Relaxed structures from a DFT study of the 180° domain wall on (100) in tetragonal PbTi0.917Zr0.083O3

They can include metastable forms and reference structures, such as a clean host or a free molecule. Learned potentials proposed many of the starting structures, and made any amorphous part.

The alloy with the wall at one place (O108Pb36Ti33Zr3), relaxed in r2SCAN+rVV10:
180
Lattice="8.3896 0 0.0018 0 7.7989 0 0.0078 0 35.1192" pbc="T T T"
O 6.308 0.018 1.946
Zr 1.949 1.968 1.934
O 4.265 1.969 1.928
Ti 6.134 1.968 1.935
O 8.316 1.968 1.927
O 6.309 3.919 1.948
Ti 1.836 5.867 1.913
Ti 6.099 5.867 1.933
O 2.205 4.003 1.974
O 0.038 5.868 1.955
O 4.303 5.868 1.971
O 2.205 7.733 1.971
Pb 7.969 0.027 3.859
O 6.375 1.968 3.91
Pb 7.969 3.908 3.859
Pb 3.84 3.982 3.898
O 2.222 5.869 3.928
O 6.418 5.868 3.893
Pb 3.84 7.753 3.898
O 2.239 1.968 3.999
O 6.425 0.025 5.837
O 6.425 3.911 5.837
O 0.102 5.868 5.822
Ti 1.864 5.868 5.83
O 4.313 5.868 5.837
Ti 6.088 5.868 5.827
O 2.224 0.013 5.907
O 0.119 1.968 5.882
Ti 1.896 1.968 5.868
O 4.296 1.968 5.901
Ti 6.054 1.968 5.851
O 2.224 3.924 5.906
Pb 8.047 0.061 7.736
Pb 8.047 3.875 7.736
O 6.464 5.868 7.723
Pb 3.78 0.013 7.797
O 2.239 1.969 7.84
O 6.439 1.969 7.803
Pb 3.78 3.924 7.797
O 2.2 5.867 7.819
Ti 1.909 5.868 9.749
O 2.217 0.024 9.792
O 6.497 0.094 9.783
O 0.14 1.968 9.781
Ti 1.895 1.968 9.768
O 4.318 1.969 9.783
Ti 6.088 1.968 9.753
O 6.497 3.843 9.783
O 2.217 3.913 9.792
O 0.12 5.868 9.78
O 4.163 5.868 9.791
Zr 6.122 5.868 9.764
Pb 3.799 0.012 11.691
Pb 8.063 0.055 11.743
O 2.249 1.968 11.737
O 6.454 1.968 11.743
Pb 3.799 3.925 11.691
Pb 8.063 3.881 11.743
O 2.213 5.868 11.749
O 6.486 5.868 11.815
O 2.261 0.019 13.69
O 6.455 0.024 13.706
O 0.159 1.968 13.673
Ti 1.927 1.969 13.676
O 4.326 1.968 13.683
Ti 6.091 1.969 13.654
O 2.261 3.918 13.69
O 6.455 3.913 13.706
O 0.15 5.868 13.724
Ti 1.91 5.868 13.668
O 4.334 5.868 13.698
Ti 6.103 5.868 13.703
Pb 3.85 0.011 15.581
Pb 8.028 0.02 15.59
O 2.28 1.968 15.622
O 6.47 1.969 15.611
Pb 3.85 3.928 15.581
Pb 8.028 3.918 15.59
O 2.288 5.868 15.634
O 6.465 5.867 15.64
Ti 6.1 1.97 17.53
O 2.264 0.016 17.584
O 6.469 0.016 17.551
O 0.181 1.968 17.596
Ti 1.969 1.97 17.559
O 4.321 1.968 17.585
O 2.264 3.921 17.584
O 6.469 3.921 17.552
O 0.166 5.867 17.605
Ti 1.955 5.87 17.56
O 4.338 5.868 17.617
Ti 6.12 5.87 17.589
Pb 8.24 0.031 19.381
O 6.441 1.966 19.415
Pb 8.238 3.916 19.381
Pb 3.95 0.008 19.508
O 2.212 1.967 19.506
Pb 3.95 3.938 19.508
O 2.203 5.866 19.512
O 6.43 5.867 19.504
O 2.029 0.017 21.489
O 0.023 1.967 21.466
Ti 2.202 1.971 21.466
O 4.072 1.967 21.462
Zr 6.39 1.969 21.47
O 2.03 3.919 21.49
O 6.134 4.003 21.507
Ti 2.24 5.87 21.48
O 4.036 5.868 21.508
Ti 6.506 5.869 21.457
O 8.304 5.867 21.502
O 6.135 7.733 21.508
Pb 0.367 0.027 23.396
O 1.96 1.968 23.447
Pb 0.367 3.913 23.397
Pb 4.503 3.976 23.44
O 1.924 5.867 23.446
Pb 4.503 7.762 23.44
O 6.096 1.968 23.531
O 6.126 5.868 23.466
O 1.919 0.018 25.391
O 6.115 0.012 25.428
Ti 2.268 1.969 25.376
O 4.027 1.968 25.426
Ti 6.463 1.969 25.404
O 8.233 1.968 25.4
O 1.918 3.918 25.39
O 6.114 3.925 25.428
Ti 2.248 5.868 25.385
O 4.02 5.868 25.377
Ti 6.479 5.868 25.367
O 8.244 5.868 25.39
Pb 0.325 0.024 27.298
Pb 4.525 0.015 27.3
O 1.896 1.969 27.331
Pb 0.325 3.913 27.298
Pb 4.525 3.921 27.3
O 1.907 5.868 27.329
O 6.101 5.868 27.341
O 6.091 1.968 27.353
Ti 2.249 1.968 29.249
Ti 6.446 5.868 29.249
O 1.901 0.018 29.272
O 6.094 0.017 29.289
O 4.013 1.968 29.28
Ti 6.443 1.968 29.265
O 8.207 1.968 29.274
O 1.901 3.919 29.273
O 6.094 3.919 29.289
Ti 2.248 5.868 29.263
O 4.014 5.868 29.285
O 8.211 5.868 29.276
Pb 0.323 0.013 31.165
Pb 4.505 0.013 31.163
O 1.879 1.968 31.192
O 6.072 1.968 31.213
Pb 0.323 3.923 31.165
Pb 4.505 3.923 31.163
O 1.889 5.868 31.206
O 6.076 5.868 31.216
O 1.884 0.015 33.129
Ti 2.25 1.968 33.115
Ti 6.388 1.968 33.143
O 1.884 3.922 33.127
Ti 6.402 5.867 33.138
O 6.093 0.015 33.169
O 4.029 1.968 33.168
O 8.176 1.969 33.182
O 6.092 3.921 33.168
Ti 2.234 5.867 33.163
O 4.015 5.868 33.192
O 8.191 5.868 33.187
Pb 0.105 0.023 34.963
O 1.907 1.97 34.998
Pb 0.105 3.91 34.962
Pb 4.398 0.006 35.084
O 6.13 1.969 35.087
Pb 4.398 3.928 35.083
O 1.922 5.867 35.081
O 6.145 5.868 35.09

The alloy with the wall at one place (O108Pb36Ti33Zr3), relaxed in r2SCAN+rVV10:
180
Lattice="8.3896 0 -0.002 0 7.7989 0 -0.0079 0 35.1189" pbc="T T T"
Pb 0.193 0.007 -0.003
Pb 0.192 3.936 -0.003
O 1.94 5.867 0.001
Ti 6.026 5.869 1.946
O 2.112 0.017 1.978
O 0.071 1.969 1.951
Ti 1.941 1.97 1.955
O 4.12 1.968 1.955
Zr 6.142 1.969 1.959
O 2.113 3.92 1.978
O 6.397 4.004 1.997
O 0.106 5.867 1.996
Ti 1.902 5.869 1.969
O 4.228 5.868 1.989
O 6.398 7.733 1.996
Pb 3.776 0.026 3.885
O 2.183 1.969 3.936
Pb 3.776 3.913 3.886
Pb 8.029 3.975 3.928
O 2.218 5.868 3.935
Pb 8.029 7.762 3.928
O 6.436 1.968 4.02
O 6.406 5.868 3.954
O 2.224 0.019 5.878
O 6.417 0.012 5.917
O 0.115 1.969 5.914
Ti 1.874 1.969 5.864
O 4.299 1.969 5.886
Ti 6.069 1.969 5.892
O 2.224 3.919 5.878
O 6.417 3.925 5.916
O 0.122 5.868 5.865
Ti 1.895 5.868 5.873
O 4.287 5.868 5.876
Ti 6.053 5.868 5.856
Pb 3.817 0.024 7.787
Pb 8.007 0.016 7.788
O 2.246 1.969 7.819
O 6.44 1.969 7.842
Pb 3.817 3.914 7.787
Pb 8.007 3.922 7.788
O 2.235 5.868 7.817
O 6.431 5.868 7.83
Ti 1.893 1.969 9.737
Ti 6.085 5.868 9.737
O 2.241 0.018 9.76
O 6.437 0.018 9.776
O 0.129 1.969 9.768
O 4.324 1.969 9.76
Ti 6.088 1.969 9.753
O 2.241 3.919 9.76
O 6.437 3.92 9.776
O 0.128 5.868 9.772
Ti 1.893 5.868 9.752
O 4.32 5.868 9.762
Pb 3.819 0.013 11.654
Pb 8.026 0.013 11.65
O 2.263 1.969 11.68
O 6.459 1.969 11.701
Pb 3.818 3.923 11.654
Pb 8.026 3.923 11.65
O 2.253 5.869 11.694
O 6.455 5.868 11.704
O 2.258 0.016 13.616
Ti 1.892 1.968 13.603
Ti 6.143 1.968 13.631
O 2.258 3.922 13.615
Ti 6.13 5.867 13.626
O 6.438 0.016 13.656
O 0.113 1.969 13.656
O 4.355 1.969 13.668
O 6.438 3.922 13.657
O 0.126 5.868 13.68
Ti 1.907 5.867 13.652
O 4.34 5.869 13.672
Pb 4.029 0.021 15.451
O 2.226 1.97 15.486
Pb 4.03 3.909 15.452
Pb 8.125 0.005 15.57
O 6.394 1.97 15.575
Pb 8.125 3.926 15.57
O 2.212 5.869 15.569
O 6.378 5.87 15.578
Zr 2.177 1.968 17.541
O 4.2 1.97 17.531
Ti 6.381 1.967 17.543
O 8.251 1.969 17.533
Ti 2.29 5.868 17.521
Ti 6.416 5.867 17.541
O 6.207 0.018 17.554
O 6.207 3.92 17.554
O 1.921 4.003 17.58
O 4.088 5.869 17.562
O 8.213 5.869 17.575
O 1.921 7.733 17.579
Pb 4.547 0.027 19.465
O 6.141 1.969 19.517
Pb 4.547 3.909 19.465
Pb 0.286 3.982 19.506
O 1.904 5.869 19.536
O 6.097 5.868 19.501
Pb 0.286 7.753 19.506
O 1.888 1.968 19.606
O 6.091 0.026 21.444
O 6.091 3.912 21.445
Ti 2.262 5.868 21.438
O 4.024 5.868 21.43
Ti 6.428 5.868 21.435
O 8.203 5.868 21.442
O 1.903 0.013 21.514
Ti 2.23 1.969 21.475
O 4.007 1.969 21.49
Ti 6.462 1.969 21.459
O 8.22 1.969 21.506
O 1.902 3.924 21.514
Pb 4.47 0.062 23.342
Pb 4.47 3.875 23.342
O 6.052 5.869 23.331
Pb 0.347 0.013 23.405
O 1.887 1.969 23.448
O 6.077 1.969 23.411
Pb 0.347 3.924 23.404
O 1.927 5.868 23.427
O 1.909 0.025 25.4
O 6.019 0.095 25.392
Ti 2.231 1.969 25.376
O 3.987 1.969 25.389
Ti 6.428 1.969 25.361
O 8.198 1.969 25.389
O 6.019 3.843 25.391
O 1.909 3.913 25.4
Ti 2.218 5.868 25.357
O 4.007 5.868 25.388
Zr 6.394 5.868 25.372
O 8.353 5.868 25.397
Pb 0.328 0.013 27.299
Pb 4.453 0.056 27.349
O 1.877 1.969 27.345
Pb 0.328 3.925 27.299
Pb 4.453 3.882 27.349
O 6.062 1.969 27.351
O 1.914 5.868 27.357
O 6.03 5.868 27.423
O 1.866 0.02 29.298
O 6.061 0.025 29.314
Ti 2.2 1.969 29.284
O 3.968 1.969 29.281
Ti 6.426 1.969 29.262
O 8.19 1.969 29.289
O 1.865 3.918 29.298
O 6.061 3.913 29.314
Ti 2.216 5.868 29.276
O 3.977 5.868 29.332
Ti 6.413 5.868 29.311
O 8.183 5.868 29.304
Pb 0.276 0.011 31.189
Pb 4.488 0.02 31.196
O 1.847 1.969 31.23
O 6.047 1.969 31.219
Pb 0.276 3.928 31.189
Pb 4.488 3.918 31.196
O 1.839 5.868 31.242
O 6.051 5.868 31.248
Ti 6.417 1.969 33.138
O 1.863 0.016 33.192
O 6.047 0.016 33.16
Ti 2.157 1.97 33.167
O 3.945 1.969 33.204
O 8.195 1.969 33.191
O 1.863 3.921 33.192
O 6.047 3.922 33.159
Ti 2.171 5.869 33.168
O 3.96 5.868 33.213
Ti 6.396 5.869 33.197
O 8.178 5.868 33.223
Pb 4.285 0.029 34.987
O 6.084 1.968 35.022
Pb 4.286 3.914 34.987
O 1.922 1.968 35.113
O 6.094 5.867 35.112

The alloy with the wall at one place (O108Pb36Ti33Zr3), relaxed in r2SCAN+rVV10:
180
Lattice="8.3896 0 0 0 7.7989 0 -0.0162 0 35.1189" pbc="T T T"
O 1.931 5.867 0.001
Ti 6.017 5.868 1.946
O 2.104 0.017 1.978
O 0.062 1.968 1.952
Ti 1.932 1.97 1.955
O 4.111 1.968 1.954
Zr 6.134 1.969 1.959
O 2.104 3.919 1.978
O 6.389 4.003 1.996
O 0.098 5.868 1.997
Ti 1.893 5.869 1.968
O 4.219 5.868 1.989
O 6.389 7.733 1.996
Pb 3.767 0.026 3.883
O 2.175 1.968 3.936
Pb 3.767 3.913 3.883
Pb 8.02 3.975 3.927
O 2.211 5.867 3.935
Pb 8.02 7.763 3.927
O 6.427 1.968 4.02
O 6.398 5.868 3.954
O 2.217 0.018 5.878
O 6.411 0.012 5.917
O 0.106 1.968 5.913
Ti 1.865 1.969 5.866
O 4.291 1.968 5.89
Ti 6.062 1.969 5.895
O 2.217 3.918 5.878
O 6.411 3.925 5.916
O 0.113 5.868 5.865
Ti 1.886 5.868 5.875
O 4.28 5.868 5.879
Ti 6.046 5.868 5.858
Pb 3.801 0.025 7.779
Pb 7.989 0.016 7.785
O 2.236 1.968 7.817
O 6.438 1.968 7.84
Pb 3.801 3.913 7.778
Pb 7.989 3.923 7.785
O 2.229 5.868 7.816
O 6.43 5.868 7.829
O 2.227 0.018 9.758
O 6.422 0.018 9.773
O 0.112 1.968 9.811
Ti 1.9 1.97 9.751
O 4.304 1.968 9.785
Ti 6.09 1.97 9.767
O 2.227 3.918 9.758
O 6.422 3.92 9.773
O 0.116 5.868 9.811
Ti 1.903 5.869 9.764
O 4.306 5.868 9.789
Ti 6.09 5.87 9.751
Pb 3.977 0.026 11.636
Pb 8.186 0.027 11.634
Pb 3.976 3.921 11.635
Pb 8.186 3.922 11.633
O 2.181 1.967 11.669
O 6.342 1.967 11.691
O 2.186 5.866 11.682
O 6.354 5.867 11.695
O 1.989 0.011 13.624
Ti 2.26 1.971 13.612
O 4.063 1.968 13.644
Ti 6.443 1.971 13.627
O 8.243 1.968 13.606
O 1.99 3.925 13.625
Ti 2.276 5.87 13.639
O 4.075 5.868 13.648
Ti 6.426 5.871 13.615
O 6.187 0.018 13.669
O 6.187 3.919 13.669
O 8.238 5.867 13.656
O 1.874 1.968 15.509
Pb 0.295 3.957 15.495
Pb 0.295 7.783 15.495
Pb 4.566 0.025 15.564
O 6.151 1.968 15.595
Pb 4.566 3.915 15.564
O 1.916 5.868 15.584
O 6.114 5.868 15.602
Zr 2.222 1.969 17.541
O 4.182 1.968 17.55
Ti 6.437 1.969 17.538
Ti 2.257 5.868 17.528
Ti 6.452 5.868 17.526
O 6.13 0.013 17.56
O 8.226 1.969 17.559
O 6.13 3.924 17.56
O 1.849 3.994 17.569
O 4.027 5.868 17.55
O 8.208 5.868 17.552
O 1.849 7.742 17.569
Pb 4.552 0.024 19.466
O 6.133 1.969 19.521
Pb 4.552 3.914 19.466
Pb 0.277 3.964 19.513
O 1.883 5.868 19.527
O 6.096 5.868 19.495
Pb 0.278 7.773 19.513
O 1.86 1.969 19.599
O 6.083 0.025 21.446
O 6.083 3.913 21.446
Ti 2.248 5.868 21.436
O 4.008 5.868 21.431
Ti 6.423 5.868 21.432
O 1.889 0.014 21.507
Ti 2.221 1.969 21.475
O 3.995 1.969 21.491
Ti 6.45 1.969 21.457
O 8.209 1.969 21.512
O 1.889 3.923 21.507
O 8.196 5.868 21.456
Pb 4.459 0.06 23.339
Pb 4.459 3.878 23.339
O 6.04 5.868 23.33
Pb 0.335 0.013 23.404
O 1.88 1.969 23.444
O 6.065 1.969 23.411
Pb 0.334 3.925 23.403
O 1.919 5.868 23.423
O 1.899 0.025 25.397
O 6.01 0.095 25.39
Ti 2.222 1.969 25.374
O 3.977 1.969 25.39
Ti 6.418 1.969 25.358
O 8.188 1.969 25.388
O 6.009 3.843 25.391
O 1.9 3.913 25.397
Ti 2.208 5.868 25.355
O 3.997 5.868 25.387
Zr 6.384 5.868 25.37
O 8.343 5.868 25.394
Pb 0.318 0.013 27.297
Pb 4.444 0.056 27.347
O 1.867 1.969 27.343
Pb 0.318 3.924 27.297
Pb 4.444 3.882 27.347
O 6.052 1.969 27.351
O 1.903 5.868 27.355
O 6.021 5.868 27.422
O 1.855 0.019 29.296
O 6.052 0.025 29.313
Ti 2.19 1.969 29.283
O 3.958 1.969 29.28
Ti 6.416 1.969 29.261
O 8.18 1.969 29.29
O 1.855 3.918 29.296
O 6.052 3.913 29.313
Ti 2.206 5.868 29.274
O 3.966 5.868 29.33
Ti 6.404 5.869 29.309
O 8.173 5.868 29.305
Pb 0.267 0.011 31.188
Pb 4.479 0.02 31.195
O 1.838 1.969 31.229
O 6.037 1.969 31.218
Pb 0.267 3.928 31.188
Pb 4.479 3.919 31.195
O 1.83 5.868 31.241
O 6.041 5.868 31.247
Ti 6.407 1.969 33.137
O 1.853 0.016 33.191
O 6.038 0.016 33.158
Ti 2.148 1.97 33.167
O 3.936 1.968 33.204
O 8.186 1.968 33.191
O 1.853 3.921 33.191
O 6.038 3.921 33.159
Ti 2.162 5.869 33.167
O 3.951 5.868 33.213
Ti 6.387 5.869 33.196
O 8.169 5.868 33.224
Pb 4.268 0.029 34.986
O 6.067 1.968 35.022
Pb 4.27 3.914 34.986
Pb 0.168 0.006 35.115
O 1.904 1.967 35.113
Pb 0.168 3.936 35.114
O 6.078 5.867 35.111

The alloy with the wall at one place (O108Pb36Ti33Zr3), relaxed in r2SCAN+rVV10:
180
Lattice="8.3896 0 0 0 7.7989 0 -0.0162 0 35.1189" pbc="T T T"
Pb 0.209 0.011 0.034
Pb 0.208 3.938 0.034
O 0.093 1.969 1.931
O 4.14 1.965 1.936
O 2.132 0.017 1.958
Ti 1.969 1.972 1.967
Zr 6.165 1.97 1.962
O 2.134 3.919 1.958
O 6.42 4.003 1.973
O 0.13 5.866 1.975
Ti 1.927 5.871 1.977
O 4.25 5.868 1.977
Ti 6.049 5.869 1.958
O 6.421 7.734 1.972
Pb 3.792 0.025 3.913
O 2.199 1.968 3.923
Pb 3.792 3.916 3.914
O 2.235 5.867 3.925
O 6.42 5.868 3.944
O 6.451 1.968 4.015
Pb 8.04 3.974 3.959
Pb 8.039 7.766 3.959
O 2.23 0.018 5.86
O 6.424 0.012 5.9
O 0.123 1.968 5.901
Ti 1.882 1.969 5.874
O 4.303 1.969 5.871
Ti 6.072 1.969 5.897
O 2.23 3.919 5.859
O 6.424 3.926 5.899
O 0.128 5.869 5.85
Ti 1.9 5.869 5.882
O 4.293 5.867 5.862
Ti 6.059 5.868 5.865
Pb 3.813 0.023 7.817
Pb 8 0.017 7.818
O 2.243 1.969 7.809
O 6.435 1.969 7.833
Pb 3.813 3.915 7.817
Pb 8.001 3.921 7.818
O 2.231 5.868 7.806
O 6.427 5.868 7.819
O 2.228 0.018 9.742
Ti 1.88 1.969 9.745
O 4.309 1.969 9.748
O 2.227 3.919 9.742
O 4.308 5.868 9.744
Ti 6.072 5.868 9.745
O 6.421 0.018 9.76
O 0.115 1.968 9.755
Ti 6.074 1.969 9.759
O 6.422 3.919 9.76
O 0.113 5.868 9.758
Ti 1.877 5.868 9.758
Pb 3.804 0.016 11.688
Pb 8.005 0.024 11.689
O 2.238 1.969 11.671
O 6.434 1.969 11.695
Pb 3.803 3.922 11.688
Pb 8.005 3.914 11.689
O 2.23 5.868 11.684
O 6.422 5.868 11.696
O 2.225 0.012 13.604
O 6.419 0.018 13.642
O 0.104 1.968 13.63
Ti 1.873 1.968 13.606
O 4.311 1.969 13.605
Ti 6.071 1.969 13.632
O 2.224 3.926 13.604
O 6.42 3.919 13.642
O 0.094 5.869 13.639
Ti 1.859 5.868 13.639
Ti 6.089 5.868 13.62
O 4.317 5.868 13.653
O 2.247 1.969 15.491
Pb 3.837 3.971 15.547
Pb 3.838 7.765 15.547
Pb 7.979 0.025 15.59
O 6.391 1.969 15.579
Pb 7.979 3.911 15.59
O 2.216 5.869 15.561
O 6.423 5.869 15.575
O 6.321 0.018 17.542
Zr 1.962 1.968 17.543
Ti 6.155 1.968 17.544
O 6.322 3.92 17.541
O 2.213 4.003 17.534
O 0.046 5.869 17.527
Ti 1.846 5.868 17.547
O 4.311 5.868 17.524
Ti 6.108 5.867 17.518
O 2.213 7.733 17.534
O 4.28 1.969 17.569
O 8.328 1.969 17.573
Pb 4.402 0.009 19.477
O 6.145 1.97 19.519
Pb 4.401 3.927 19.478
O 1.902 5.869 19.525
O 6.165 5.869 19.496
Pb 0.092 0.008 19.6
O 1.916 1.97 19.61
Pb 0.092 3.921 19.601
O 6.077 0.022 21.431
O 8.181 1.969 21.442
O 6.077 3.916 21.431
Ti 2.22 5.868 21.423
O 3.998 5.868 21.379
Ti 6.389 5.868 21.429
O 8.182 5.869 21.429
O 1.873 0.016 21.5
Ti 2.219 1.968 21.477
O 4.003 1.969 21.463
Ti 6.396 1.968 21.46
O 1.872 3.921 21.5
O 6.015 5.868 23.328
Pb 0.34 0.01 23.435
Pb 4.453 0.055 23.382
O 1.867 1.969 23.439
O 6.052 1.969 23.403
Pb 0.339 3.927 23.435
Pb 4.453 3.882 23.382
O 1.912 5.868 23.414
O 1.896 0.025 25.381
O 6.003 0.094 25.37
Ti 2.219 1.969 25.384
O 3.974 1.969 25.374
Ti 6.415 1.969 25.373
O 8.184 1.969 25.38
O 6.003 3.844 25.37
O 1.896 3.913 25.381
Ti 2.205 5.868 25.365
O 3.994 5.868 25.374
Zr 6.384 5.868 25.376
O 8.342 5.868 25.373
Pb 0.324 0.014 27.325
O 1.869 1.969 27.334
O 6.057 1.969 27.341
Pb 0.325 3.923 27.325
O 1.905 5.868 27.343
Pb 4.449 0.054 27.38
Pb 4.449 3.884 27.38
O 6.025 5.868 27.417
O 1.867 0.02 29.279
O 6.062 0.025 29.299
Ti 2.201 1.969 29.295
O 3.97 1.969 29.268
Ti 6.429 1.969 29.271
O 8.192 1.969 29.277
O 1.867 3.918 29.279
O 6.062 3.912 29.299
Ti 2.215 5.868 29.285
O 3.976 5.868 29.319
Ti 6.419 5.868 29.316
O 8.187 5.868 29.292
Pb 0.29 0.011 31.22
Pb 4.499 0.018 31.22
O 1.857 1.968 31.219
O 6.057 1.969 31.209
Pb 0.289 3.929 31.22
Pb 4.499 3.921 31.22
O 1.848 5.868 31.23
O 6.06 5.868 31.238
O 6.064 0.016 33.145
Ti 6.433 1.97 33.142
O 6.064 3.921 33.146
O 1.881 0.016 33.172
Ti 2.177 1.971 33.181
O 3.965 1.968 33.195
O 8.211 1.968 33.179
O 1.88 3.921 33.172
Ti 2.189 5.87 33.18
O 3.978 5.867 33.201
Ti 6.414 5.87 33.206
O 8.196 5.868 33.213
Pb 4.292 0.032 35.014
O 6.101 1.967 35.018
Pb 4.296 3.922 35.012
O 1.94 1.966 35.102
O 1.957 5.866 35.111
O 6.108 5.866 35.104

The alloy with the wall at one place (O108Pb36Ti33Zr3), relaxed in r2SCAN+rVV10:
180
Lattice="8.3896 0 0 0 7.7989 0 -0.0162 0 35.1189" pbc="T T T"
Pb 0.191 0.009 0.002
Pb 0.19 3.937 0.001
O 1.938 5.866 0.002
Ti 6.02 5.869 1.949
O 2.105 0.016 1.979
O 0.065 1.968 1.951
Ti 1.935 1.971 1.958
O 4.114 1.966 1.957
Zr 6.136 1.969 1.961
O 2.106 3.918 1.979
O 6.39 4.003 1.997
O 0.1 5.866 1.996
Ti 1.896 5.87 1.971
O 4.221 5.868 1.99
O 6.391 7.733 1.998
Pb 3.767 0.027 3.889
O 2.172 1.968 3.938
Pb 3.767 3.912 3.89
Pb 8.019 3.975 3.935
O 2.208 5.867 3.936
Pb 8.018 7.763 3.935
O 6.426 1.968 4.022
O 6.396 5.867 3.956
O 2.209 0.018 5.88
O 6.403 0.012 5.917
O 0.101 1.968 5.917
Ti 1.86 1.968 5.867
O 4.284 1.968 5.887
Ti 6.054 1.968 5.895
O 2.21 3.918 5.88
O 6.403 3.925 5.917
O 0.108 5.868 5.865
Ti 1.881 5.868 5.874
O 4.273 5.867 5.878
Ti 6.039 5.868 5.858
Pb 3.799 0.023 7.793
Pb 7.989 0.015 7.795
O 2.229 1.968 7.821
O 6.42 1.968 7.843
Pb 3.799 3.914 7.792
Pb 7.989 3.922 7.795
O 2.217 5.868 7.819
O 6.412 5.868 7.831
Ti 1.872 1.968 9.739
Ti 1.87 5.868 9.749
Ti 6.064 5.868 9.738
O 2.218 0.018 9.762
O 6.413 0.018 9.778
O 0.107 1.968 9.768
O 4.301 1.969 9.766
Ti 6.066 1.968 9.754
O 2.218 3.919 9.762
O 6.413 3.919 9.778
O 0.106 5.868 9.771
O 4.299 5.868 9.762
Pb 3.804 0.016 11.663
Pb 8.006 0.022 11.665
O 2.232 1.969 11.685
O 6.435 1.968 11.704
Pb 3.804 3.92 11.663
Pb 8.006 3.915 11.665
O 2.225 5.868 11.698
O 6.423 5.868 11.707
O 2.232 0.012 13.626
O 0.108 1.968 13.642
Ti 1.875 1.968 13.601
O 4.317 1.969 13.613
Ti 6.078 1.968 13.625
O 2.231 3.925 13.627
O 0.102 5.868 13.65
Ti 1.865 5.868 13.628
Ti 6.091 5.868 13.614
O 6.421 0.017 13.659
O 6.421 3.92 13.658
O 4.32 5.868 13.656
O 2.273 1.968 15.504
Pb 3.85 3.952 15.506
Pb 3.85 7.784 15.506
Pb 7.975 0.022 15.567
O 6.395 1.969 15.587
Pb 7.975 3.915 15.567
O 2.238 5.868 15.58
O 6.428 5.867 15.592
Zr 1.919 1.969 17.537
Ti 6.098 1.969 17.54
O 0.118 5.868 17.546
Ti 1.887 5.868 17.525
Ti 6.083 5.869 17.526
O 6.405 0.013 17.551
O 4.308 1.968 17.557
O 8.35 1.968 17.56
O 6.405 3.924 17.552
O 2.298 3.993 17.563
O 4.328 5.868 17.556
O 2.298 7.743 17.564
Pb 7.968 0.03 19.46
O 6.394 1.967 19.514
Pb 7.968 3.912 19.46
Pb 3.859 3.959 19.502
O 2.257 5.867 19.521
O 6.437 5.868 19.486
Pb 3.859 7.782 19.503
O 2.293 1.967 19.592
O 6.439 0.021 21.432
O 6.44 3.915 21.428
Ti 1.92 5.873 21.441
Ti 6.09 5.871 21.434
O 2.236 0.015 21.499
O 0.133 1.965 21.498
Ti 1.926 1.974 21.481
O 4.311 1.969 21.545
Ti 6.088 1.974 21.48
O 2.233 3.92 21.5
O 0.134 5.867 21.481
O 4.306 5.866 21.467
Pb 8.209 0.043 23.282
Pb 8.215 3.931 23.284
O 6.404 5.86 23.309
Pb 3.912 0.04 23.41
O 2.158 1.962 23.427
O 6.413 1.967 23.396
Pb 3.91 3.922 23.412
O 2.174 5.863 23.407
O 1.989 0.018 25.395
O 6.101 0.104 25.397
Ti 2.206 1.974 25.39
O 4.001 1.965 25.407
Ti 6.468 1.971 25.356
O 8.267 1.969 25.401
O 6.097 3.834 25.4
O 1.993 3.915 25.393
Ti 2.161 5.875 25.359
O 4.033 5.868 25.363
Zr 6.353 5.87 25.372
O 8.375 5.861 25.364
Pb 0.327 0.014 27.298
Pb 4.465 0.075 27.341
Pb 0.327 3.931 27.296
Pb 4.465 3.869 27.341
O 1.882 1.967 27.35
O 6.086 1.967 27.359
O 1.917 5.866 27.352
O 6.058 5.868 27.429
O 1.871 0.018 29.295
O 6.072 0.025 29.32
Ti 2.204 1.969 29.289
O 3.975 1.968 29.27
Ti 6.436 1.969 29.265
O 8.202 1.968 29.288
O 1.872 3.918 29.296
O 6.072 3.912 29.319
Ti 2.224 5.868 29.277
O 3.984 5.868 29.325
Ti 6.421 5.869 29.312
O 8.192 5.868 29.304
Pb 0.282 0.009 31.193
Pb 4.495 0.02 31.197
O 1.854 1.968 31.23
O 6.049 1.969 31.221
Pb 0.282 3.93 31.193
Pb 4.495 3.919 31.197
O 1.846 5.867 31.241
O 6.052 5.867 31.251
Ti 6.418 1.97 33.14
O 1.864 0.015 33.192
O 6.047 0.015 33.16
Ti 2.159 1.97 33.171
O 3.946 1.968 33.208
O 8.197 1.968 33.191
O 1.863 3.921 33.192
O 6.048 3.921 33.162
Ti 2.172 5.869 33.172
O 3.961 5.867 33.216
Ti 6.398 5.869 33.199
O 8.18 5.868 33.222
Pb 4.277 0.03 34.99
O 6.075 1.966 35.024
Pb 4.278 3.917 34.989
O 1.911 1.966 35.115
O 6.085 5.868 35.113
